Relaxed structures from a DFT study of MeCHO adsorbed on amorphous Al2O3 with 7.2 OH per nm²

They can include metastable forms and reference structures, such as a clean host or a free molecule. Learned potentials proposed many of the starting structures, and made any amorphous part.

A slab (Al36C2H18O62), relaxed in r2SCAN+rVV10 with the first 52 atoms held:
118
Lattice="10.3634 0 0 -0.0736 10.699 0 0 0 33" pbc="T T F"
H 0.559 4.656 5
H 9.607 0.713 5.199
H 5.632 10.403 5.731
O 0.467 5.129 5.829
O 9.748 10.666 5.761
H 9.216 6.821 6.071
O 5.081 10.394 6.52
H 5.85 3.325 6.611
H 1.074 0.032 6.696
O 8.667 6.339 6.703
O 9.895 2.857 6.856
O 7.309 9.059 6.923
O 7.394 1.112 7.008
O 5.21 2.731 7.013
O 2.407 3.369 7.13
Al 9.449 4.684 7.081
Al 1.776 5.05 7.104
O 2.843 6.349 7.106
Al 8.641 10.293 7.097
O 1.708 0.529 7.281
Al 1.059 2.227 7.485
Al 5.694 1.061 7.626
O 7.882 4.029 7.639
O 9.609 8.793 7.656
Al 5.698 9.097 7.78
Al 8.473 2.212 7.85
Al 8.071 7.673 7.858
O 3.776 9.044 8.201
Al 3.864 3.176 8.336
O 0.419 4.942 8.326
O 9.387 0.712 8.424
Al 3.141 7.388 8.432
O 4.031 1.361 8.509
O 6.329 7.542 8.528
Al 2.936 10.63 8.5
O 5.972 10.427 8.972
Al 6.879 4.149 9.114
O 0.801 2.328 9.245
O 5.134 4.168 9.174
Al 10.305 8.272 9.16
O 1.593 7.613 9.329
O 9.011 7.104 9.36
O 7.605 2.534 9.503
O 2.728 4.054 9.619
Al 0.226 0.58 9.739
O 4.096 6.629 9.674
Al 0.954 4.024 9.782
O 1.936 10.629 9.955
O 7.274 5.504 10.122
Al 5.875 6.843 10.183
O 9.971 9.604 10.252
Al 4.009 4.947 10.604
Al 5.898 10.118 10.643
Al 8.884 5.942 10.719
O 10.047 4.545 10.951
Al 8.031 1.815 11.082
Al 1.995 7.264 11.077
O 9.755 1.322 11.221
O 6.372 8.444 11.204
O 4.395 10.541 11.496
O 6.895 0.561 11.575
O 2.479 5.646 11.567
O 5.235 5.97 11.618
O 0.273 7.426 11.656
Al 2.56 10.393 11.682
O 4.523 3.549 11.75
Al 10.097 9.126 11.896
O 2.752 8.53 12.048
O 7.678 3.12 12.188
O 2.321 1.425 12.339
O 8.604 5.942 12.533
O 0.894 10.219 12.524
Al 0.417 1.197 12.717
Al 6.035 3.349 12.742
Al 3.51 2.589 12.837
Al 9.616 4.367 12.808
Al 7.068 8.477 12.888
Al 5.353 0.23 13.035
O 8.815 8.637 12.957
Al 2.266 5.35 13.31
Al 5.15 6.128 13.324
O 0.282 2.908 13.364
Al 9.962 7.021 13.427
O 5.105 1.915 13.504
O 0.545 5.489 13.525
H 1.225 3.259 13.651
O 2.626 3.732 13.801
O 6.621 9.985 13.783
O 6.038 4.692 13.886
O 3.506 6.556 13.873
O 6.484 7.145 13.861
Al 2.861 8.32 13.912
O 3.896 9.981 13.903
O 9.453 0.89 13.964
O 1.011 8.027 14.144
Al 7.603 5.632 14.329
O 8.658 4.137 14.364
Al 8.045 10.65 14.638
Al 9.174 2.504 14.841
O 8.943 6.805 14.941
H 3.907 10.019 14.877
H 0.909 8.213 15.086
O 7.598 1.573 15.338
H 8.662 7.659 15.332
H 6.708 1.921 15.427
O 2.996 8.576 15.69
O 8.465 9.445 15.82
O 7.083 5.384 16.241
H 3.292 7.834 16.216
O 10.003 2.547 16.362
H 0.54 2.869 16.4
H 9.059 9.716 16.521
H 9.008 5.043 16.701
C 7.96 5.034 17.027
H 8.043 3.52 18.439
C 7.668 4.548 18.386
H 6.608 4.593 18.621
H 8.259 5.116 19.11

A slab (Al36C2H18O62), relaxed in r2SCAN+rVV10 with the first 52 atoms held:
118
Lattice="10.3634 0 0 -0.0736 10.699 0 0 0 33" pbc="T T F"
H 0.559 4.656 5
H 9.607 0.713 5.199
H 5.632 10.403 5.731
O 0.467 5.129 5.829
O 9.748 10.666 5.761
H 9.216 6.821 6.071
O 5.081 10.394 6.52
H 5.85 3.325 6.611
H 1.074 0.032 6.696
O 8.667 6.339 6.703
O 9.895 2.857 6.856
O 7.309 9.059 6.923
O 7.394 1.112 7.008
O 5.21 2.731 7.013
O 2.407 3.369 7.13
Al 9.449 4.684 7.081
Al 1.776 5.05 7.104
O 2.843 6.349 7.106
Al 8.641 10.293 7.097
O 1.708 0.529 7.281
Al 1.059 2.227 7.485
Al 5.694 1.061 7.626
O 7.882 4.029 7.639
O 9.609 8.793 7.656
Al 5.698 9.097 7.78
Al 8.473 2.212 7.85
Al 8.071 7.673 7.858
O 3.776 9.044 8.201
Al 3.864 3.176 8.336
O 0.419 4.942 8.326
O 9.387 0.712 8.424
Al 3.141 7.388 8.432
O 4.031 1.361 8.509
O 6.329 7.542 8.528
Al 2.936 10.63 8.5
O 5.972 10.427 8.972
Al 6.879 4.149 9.114
O 0.801 2.328 9.245
O 5.134 4.168 9.174
Al 10.305 8.272 9.16
O 1.593 7.613 9.329
O 9.011 7.104 9.36
O 7.605 2.534 9.503
O 2.728 4.054 9.619
Al 0.226 0.58 9.739
O 4.096 6.629 9.674
Al 0.954 4.024 9.782
O 1.936 10.629 9.955
O 7.274 5.504 10.122
Al 5.875 6.843 10.183
O 9.971 9.604 10.252
Al 4.009 4.947 10.604
Al 5.9 10.118 10.642
Al 8.886 5.943 10.721
O 10.045 4.548 10.953
Al 8.03 1.82 11.086
Al 1.988 7.263 11.079
O 9.752 1.322 11.213
O 6.382 8.445 11.198
O 4.396 10.526 11.498
O 6.889 0.564 11.582
O 2.477 5.645 11.563
O 5.232 5.973 11.613
O 0.263 7.422 11.652
Al 2.559 10.392 11.686
O 4.529 3.553 11.752
Al 10.101 9.123 11.897
O 2.741 8.528 12.059
O 7.68 3.124 12.197
O 2.319 1.426 12.329
O 8.601 5.946 12.538
O 0.888 10.224 12.533
Al 0.414 1.21 12.708
Al 3.508 2.59 12.829
Al 6.035 3.34 12.759
Al 9.605 4.372 12.817
Al 7.07 8.472 12.879
Al 5.36 0.232 13.029
O 8.818 8.649 12.973
O 0.279 2.923 13.337
Al 2.265 5.342 13.303
Al 5.143 6.128 13.314
Al 9.95 7.016 13.438
O 5.091 1.908 13.497
O 0.549 5.504 13.529
H 1.212 3.26 13.649
O 2.634 3.733 13.798
O 6.619 9.974 13.787
O 9.438 0.909 13.936
O 6.03 4.695 13.888
O 3.495 6.558 13.868
O 6.471 7.151 13.852
Al 2.854 8.321 13.926
O 3.886 9.979 13.906
O 0.985 8.05 14.164
O 8.659 4.143 14.394
Al 7.593 5.623 14.368
Al 8.056 10.651 14.611
Al 9.189 2.511 14.862
H 0.697 8.613 14.891
H 3.843 10.136 14.862
O 8.928 6.791 14.954
O 7.622 1.554 15.33
H 8.689 7.643 15.366
O 3.07 8.565 15.699
H 6.838 1.862 15.784
O 8.523 9.458 15.801
O 6.899 5.485 16.208
O 10.154 2.436 16.286
H 2.575 7.974 16.267
H 6.615 8.135 16.252
H 4.921 7.671 16.426
H 0.338 3.186 16.517
H 8.986 9.786 16.575
C 5.926 7.583 16.887
C 6.276 6.165 17.016
H 5.933 5.644 17.925
H 5.841 8.035 17.876

A slab (Al36C2H18O62), relaxed in r2SCAN+rVV10 with the first 52 atoms held:
118
Lattice="10.3634 0 0 -0.0736 10.699 0 0 0 33" pbc="T T F"
H 0.559 4.656 5
H 9.607 0.713 5.199
H 5.632 10.403 5.731
O 0.467 5.129 5.829
O 9.748 10.666 5.761
H 9.216 6.821 6.071
O 5.081 10.394 6.52
H 5.85 3.325 6.611
H 1.074 0.032 6.696
O 8.667 6.339 6.703
O 9.895 2.857 6.856
O 7.309 9.059 6.923
O 7.394 1.112 7.008
O 5.21 2.731 7.013
O 2.407 3.369 7.13
Al 9.449 4.684 7.081
Al 1.776 5.05 7.104
O 2.843 6.349 7.106
Al 8.641 10.293 7.097
O 1.708 0.529 7.281
Al 1.059 2.227 7.485
Al 5.694 1.061 7.626
O 7.882 4.029 7.639
O 9.609 8.793 7.656
Al 5.698 9.097 7.78
Al 8.473 2.212 7.85
Al 8.071 7.673 7.858
O 3.776 9.044 8.201
Al 3.864 3.176 8.336
O 0.419 4.942 8.326
O 9.387 0.712 8.424
Al 3.141 7.388 8.432
O 4.031 1.361 8.509
O 6.329 7.542 8.528
Al 2.936 10.63 8.5
O 5.972 10.427 8.972
Al 6.879 4.149 9.114
O 0.801 2.328 9.245
O 5.134 4.168 9.174
Al 10.305 8.272 9.16
O 1.593 7.613 9.329
O 9.011 7.104 9.36
O 7.605 2.534 9.503
O 2.728 4.054 9.619
Al 0.226 0.58 9.739
O 4.096 6.629 9.674
Al 0.954 4.024 9.782
O 1.936 10.629 9.955
O 7.274 5.504 10.122
Al 5.875 6.843 10.183
O 9.971 9.604 10.252
Al 4.009 4.947 10.604
Al 5.899 10.122 10.644
Al 8.886 5.94 10.72
O 10.043 4.541 10.951
Al 8.036 1.817 11.082
Al 1.993 7.261 11.076
O 9.758 1.323 11.216
O 6.371 8.446 11.201
O 4.395 10.54 11.498
O 6.892 0.571 11.573
O 2.475 5.642 11.566
O 5.233 5.969 11.618
O 0.27 7.422 11.653
Al 2.56 10.39 11.682
O 4.528 3.548 11.752
Al 10.096 9.123 11.896
O 2.751 8.527 12.046
O 7.699 3.123 12.202
O 2.319 1.424 12.338
O 8.599 5.936 12.535
O 0.895 10.216 12.522
Al 0.416 1.193 12.712
Al 6.042 3.344 12.746
Al 3.51 2.588 12.834
Al 9.591 4.359 12.814
Al 7.064 8.472 12.884
Al 5.347 0.227 13.039
O 8.811 8.635 12.953
Al 2.257 5.346 13.307
Al 5.151 6.121 13.325
O 0.268 2.903 13.366
Al 9.956 7.014 13.421
O 5.104 1.913 13.505
O 0.535 5.481 13.525
H 1.211 3.257 13.649
O 2.616 3.726 13.797
O 6.616 9.981 13.779
O 9.439 0.879 13.94
O 6.042 4.686 13.886
O 3.502 6.548 13.871
O 6.48 7.144 13.859
Al 2.859 8.313 13.909
O 3.89 9.977 13.904
O 1.009 8.02 14.138
O 8.656 4.138 14.406
Al 7.598 5.631 14.361
Al 8.043 10.641 14.63
Al 9.182 2.49 14.83
O 8.937 6.818 14.936
H 3.9 10.013 14.878
H 0.903 8.216 15.078
O 7.612 1.563 15.345
H 8.66 7.678 15.32
H 6.73 1.914 15.475
O 2.993 8.566 15.688
O 8.464 9.437 15.814
O 6.93 5.535 16.215
H 3.293 7.823 16.21
O 10.078 2.452 16.319
H 0.624 2.751 16.324
H 9.051 9.714 16.52
H 9.499 5.651 16.783
H 9.143 4.023 17.31
C 7.476 5.299 17.291
C 8.909 5.09 17.507
H 6.809 5.218 18.164
H 9.18 5.304 18.541

A slab (Al36C2H18O62), relaxed in r2SCAN+rVV10 with the first 52 atoms held:
118
Lattice="10.3634 0 0 -0.0736 10.699 0 0 0 33" pbc="T T F"
H 0.559 4.656 5
H 9.607 0.713 5.199
H 5.632 10.403 5.731
O 0.467 5.129 5.829
O 9.748 10.666 5.761
H 9.216 6.821 6.071
O 5.081 10.394 6.52
H 5.85 3.325 6.611
H 1.074 0.032 6.696
O 8.667 6.339 6.703
O 9.895 2.857 6.856
O 7.309 9.059 6.923
O 7.394 1.112 7.008
O 5.21 2.731 7.013
O 2.407 3.369 7.13
Al 9.449 4.684 7.081
Al 1.776 5.05 7.104
O 2.843 6.349 7.106
Al 8.641 10.293 7.097
O 1.708 0.529 7.281
Al 1.059 2.227 7.485
Al 5.694 1.061 7.626
O 7.882 4.029 7.639
O 9.609 8.793 7.656
Al 5.698 9.097 7.78
Al 8.473 2.212 7.85
Al 8.071 7.673 7.858
O 3.776 9.044 8.201
Al 3.864 3.176 8.336
O 0.419 4.942 8.326
O 9.387 0.712 8.424
Al 3.141 7.388 8.432
O 4.031 1.361 8.509
O 6.329 7.542 8.528
Al 2.936 10.63 8.5
O 5.972 10.427 8.972
Al 6.879 4.149 9.114
O 0.801 2.328 9.245
O 5.134 4.168 9.174
Al 10.305 8.272 9.16
O 1.593 7.613 9.329
O 9.011 7.104 9.36
O 7.605 2.534 9.503
O 2.728 4.054 9.619
Al 0.226 0.58 9.739
O 4.096 6.629 9.674
Al 0.954 4.024 9.782
O 1.936 10.629 9.955
O 7.274 5.504 10.122
Al 5.875 6.843 10.183
O 9.971 9.604 10.252
Al 4.009 4.947 10.604
Al 5.896 10.124 10.642
Al 8.885 5.939 10.719
O 10.043 4.544 10.951
Al 8.032 1.821 11.086
Al 1.995 7.265 11.079
O 9.752 1.32 11.218
O 6.378 8.449 11.191
O 4.394 10.531 11.501
O 6.888 0.57 11.579
O 2.476 5.645 11.561
O 5.235 5.971 11.611
O 0.272 7.426 11.658
Al 2.556 10.393 11.687
O 4.53 3.556 11.757
Al 10.099 9.127 11.897
O 2.751 8.528 12.059
O 7.69 3.126 12.204
O 2.315 1.427 12.33
O 8.6 5.941 12.538
O 0.89 10.221 12.532
Al 0.408 1.201 12.718
Al 3.505 2.59 12.829
Al 6.039 3.337 12.765
Al 9.595 4.361 12.818
Al 7.07 8.481 12.868
Al 5.349 0.233 13.036
O 8.816 8.645 12.965
Al 2.261 5.339 13.3
Al 5.148 6.121 13.311
O 0.268 2.912 13.352
Al 9.963 7.014 13.428
O 5.089 1.91 13.499
O 0.543 5.489 13.521
H 1.204 3.255 13.655
O 2.622 3.728 13.795
O 6.474 7.156 13.836
O 6.611 9.976 13.781
O 6.041 4.696 13.891
O 3.502 6.544 13.864
Al 2.874 8.314 13.925
O 3.878 9.988 13.912
O 9.432 0.893 13.953
O 1.012 8.031 14.158
Al 7.605 5.632 14.348
O 8.657 4.147 14.41
Al 8.036 10.65 14.627
Al 9.186 2.508 14.868
O 8.943 6.809 14.942
H 3.865 10.115 14.874
H 0.801 8.412 15.017
O 7.608 1.564 15.324
H 8.687 7.669 15.331
O 3.1 8.536 15.696
H 6.846 1.866 15.816
O 8.43 9.445 15.834
O 6.858 5.698 16.199
H 6.431 7.664 16.155
H 2.806 7.809 16.244
O 10.139 2.432 16.3
H 0.327 3.177 16.533
H 9.001 9.743 16.546
C 6.405 6.716 16.712
H 4.799 7.147 17.98
C 5.808 6.731 18.059
H 5.796 5.745 18.515
H 6.368 7.44 18.678

A slab (Al36C2H18O62), relaxed in r2SCAN+rVV10 with the first 52 atoms held:
118
Lattice="10.3634 0 0 -0.0736 10.699 0 0 0 33" pbc="T T F"
H 0.559 4.656 5
H 9.607 0.713 5.199
H 5.632 10.403 5.731
O 0.467 5.129 5.829
O 9.748 10.666 5.761
H 9.216 6.821 6.071
O 5.081 10.394 6.52
H 5.85 3.325 6.611
H 1.074 0.032 6.696
O 8.667 6.339 6.703
O 9.895 2.857 6.856
O 7.309 9.059 6.923
O 7.394 1.112 7.008
O 5.21 2.731 7.013
O 2.407 3.369 7.13
Al 9.449 4.684 7.081
Al 1.776 5.05 7.104
O 2.843 6.349 7.106
Al 8.641 10.293 7.097
O 1.708 0.529 7.281
Al 1.059 2.227 7.485
Al 5.694 1.061 7.626
O 7.882 4.029 7.639
O 9.609 8.793 7.656
Al 5.698 9.097 7.78
Al 8.473 2.212 7.85
Al 8.071 7.673 7.858
O 3.776 9.044 8.201
Al 3.864 3.176 8.336
O 0.419 4.942 8.326
O 9.387 0.712 8.424
Al 3.141 7.388 8.432
O 4.031 1.361 8.509
O 6.329 7.542 8.528
Al 2.936 10.63 8.5
O 5.972 10.427 8.972
Al 6.879 4.149 9.114
O 0.801 2.328 9.245
O 5.134 4.168 9.174
Al 10.305 8.272 9.16
O 1.593 7.613 9.329
O 9.011 7.104 9.36
O 7.605 2.534 9.503
O 2.728 4.054 9.619
Al 0.226 0.58 9.739
O 4.096 6.629 9.674
Al 0.954 4.024 9.782
O 1.936 10.629 9.955
O 7.274 5.504 10.122
Al 5.875 6.843 10.183
O 9.971 9.604 10.252
Al 4.009 4.947 10.604
Al 5.887 10.121 10.643
Al 8.893 5.934 10.699
O 10.053 4.551 10.946
Al 8.016 1.816 11.085
Al 1.989 7.266 11.087
O 9.74 1.32 11.213
O 6.376 8.447 11.191
O 4.39 10.527 11.508
O 6.887 0.557 11.573
O 2.481 5.649 11.574
O 5.233 5.973 11.623
O 4.524 3.562 11.748
O 0.265 7.414 11.659
Al 2.553 10.393 11.685
Al 10.099 9.117 11.897
O 2.728 8.536 12.073
O 7.639 3.127 12.174
O 2.324 1.414 12.336
O 8.613 5.921 12.512
O 0.876 10.227 12.533
Al 0.399 1.208 12.712
Al 3.505 2.589 12.813
Al 6.016 3.337 12.767
Al 9.671 4.351 12.805
Al 7.067 8.501 12.871
Al 5.36 0.228 13.048
O 8.82 8.616 12.967
O 0.333 2.929 13.264
Al 2.273 5.35 13.319
Al 5.123 6.145 13.328
O 5.08 1.913 13.484
O 0.551 5.505 13.539
Al 9.959 7.029 13.462
H 1.24 3.251 13.62
O 2.676 3.746 13.809
O 6.491 7.141 13.806
O 6.643 9.99 13.776
O 6.039 4.712 13.915
O 3.488 6.575 13.888
O 3.937 9.953 13.932
O 9.431 0.942 13.958
Al 2.841 8.341 13.951
Al 7.638 5.622 14.09
O 0.969 8.047 14.174
O 8.644 4.119 14.339
Al 8.074 10.631 14.652
Al 9.086 2.495 14.917
O 8.854 6.72 14.942
H 4.013 10.003 14.903
H 0.761 8.461 15.022
H 8.585 7.573 15.345
O 7.611 1.492 15.409
H 2.232 1.731 15.67
O 2.983 8.626 15.711
O 8.586 9.37 15.742
H 6.787 1.601 15.928
H 4.33 2.959 16.201
O 10.158 2.58 16.261
H 2.915 7.882 16.308
C 4.222 1.872 16.393
O 5.215 1.176 16.501
C 2.838 1.361 16.503
H 0.079 3.454 16.528
H 2.805 0.274 16.577
H 8.727 9.595 16.662
H 2.362 1.814 17.381

A slab (Al36C2H18O62), relaxed in r2SCAN+rVV10 with the first 52 atoms held:
118
Lattice="10.3634 0 0 -0.0736 10.699 0 0 0 33" pbc="T T F"
H 0.559 4.656 5
H 9.607 0.713 5.199
H 5.632 10.403 5.731
O 0.467 5.129 5.829
O 9.748 10.666 5.761
H 9.216 6.821 6.071
O 5.081 10.394 6.52
H 5.85 3.325 6.611
H 1.074 0.032 6.696
O 8.667 6.339 6.703
O 9.895 2.857 6.856
O 7.309 9.059 6.923
O 7.394 1.112 7.008
O 5.21 2.731 7.013
O 2.407 3.369 7.13
Al 9.449 4.684 7.081
Al 1.776 5.05 7.104
O 2.843 6.349 7.106
Al 8.641 10.293 7.097
O 1.708 0.529 7.281
Al 1.059 2.227 7.485
Al 5.694 1.061 7.626
O 7.882 4.029 7.639
O 9.609 8.793 7.656
Al 5.698 9.097 7.78
Al 8.473 2.212 7.85
Al 8.071 7.673 7.858
O 3.776 9.044 8.201
Al 3.864 3.176 8.336
O 0.419 4.942 8.326
O 9.387 0.712 8.424
Al 3.141 7.388 8.432
O 4.031 1.361 8.509
O 6.329 7.542 8.528
Al 2.936 10.63 8.5
O 5.972 10.427 8.972
Al 6.879 4.149 9.114
O 0.801 2.328 9.245
O 5.134 4.168 9.174
Al 10.305 8.272 9.16
O 1.593 7.613 9.329
O 9.011 7.104 9.36
O 7.605 2.534 9.503
O 2.728 4.054 9.619
Al 0.226 0.58 9.739
O 4.096 6.629 9.674
Al 0.954 4.024 9.782
O 1.936 10.629 9.955
O 7.274 5.504 10.122
Al 5.875 6.843 10.183
O 9.971 9.604 10.252
Al 4.009 4.947 10.604
Al 5.89 10.125 10.646
Al 8.894 5.935 10.7
O 10.044 4.536 10.944
Al 8.02 1.82 11.087
Al 1.983 7.25 11.069
O 9.748 1.322 11.215
O 6.375 8.453 11.194
O 4.394 10.525 11.52
O 6.883 0.57 11.57
O 2.48 5.644 11.576
O 5.227 5.979 11.627
O 0.262 7.398 11.642
Al 2.559 10.4 11.686
O 4.52 3.565 11.763
Al 10.102 9.105 11.893
O 2.722 8.53 12.037
O 7.652 3.135 12.179
O 2.313 1.419 12.339
O 8.595 5.908 12.508
O 0.885 10.208 12.544
Al 0.394 1.188 12.719
Al 3.499 2.592 12.833
Al 6.02 3.342 12.779
Al 9.632 4.327 12.794
Al 7.071 8.51 12.877
O 8.822 8.583 12.939
Al 5.359 0.241 13.059
O 0.294 2.9 13.337
Al 2.249 5.352 13.32
Al 5.117 6.157 13.332
Al 9.943 7.005 13.443
O 5.082 1.922 13.498
O 0.524 5.473 13.514
H 1.227 3.245 13.649
O 2.63 3.741 13.801
O 6.48 7.155 13.813
O 6.649 10.008 13.778
O 9.399 0.911 13.932
O 6.035 4.724 13.914
O 3.47 6.592 13.893
Al 2.784 8.324 13.873
O 3.901 9.996 13.936
Al 7.634 5.621 14.102
O 0.974 7.971 14.174
O 8.64 4.117 14.351
Al 8.059 10.643 14.697
Al 9.195 2.505 14.881
O 8.845 6.729 14.938
H 0.757 8.216 15.103
H 8.553 7.589 15.318
C 3.57 10.119 15.346
H 2.935 0.261 15.439
O 7.664 1.55 15.448
O 2.946 8.906 15.59
O 8.452 9.371 15.791
H 5.307 0.606 15.997
H 5.491 9.538 16.12
C 4.768 10.346 16.233
H 7.251 1.689 16.301
O 10.194 2.495 16.276
H 9.284 9.397 16.283
H 0.417 3.225 16.462
H 1.616 8.86 16.574
O 0.658 8.707 16.8
H 4.425 10.377 17.268
H 0.637 7.956 17.399
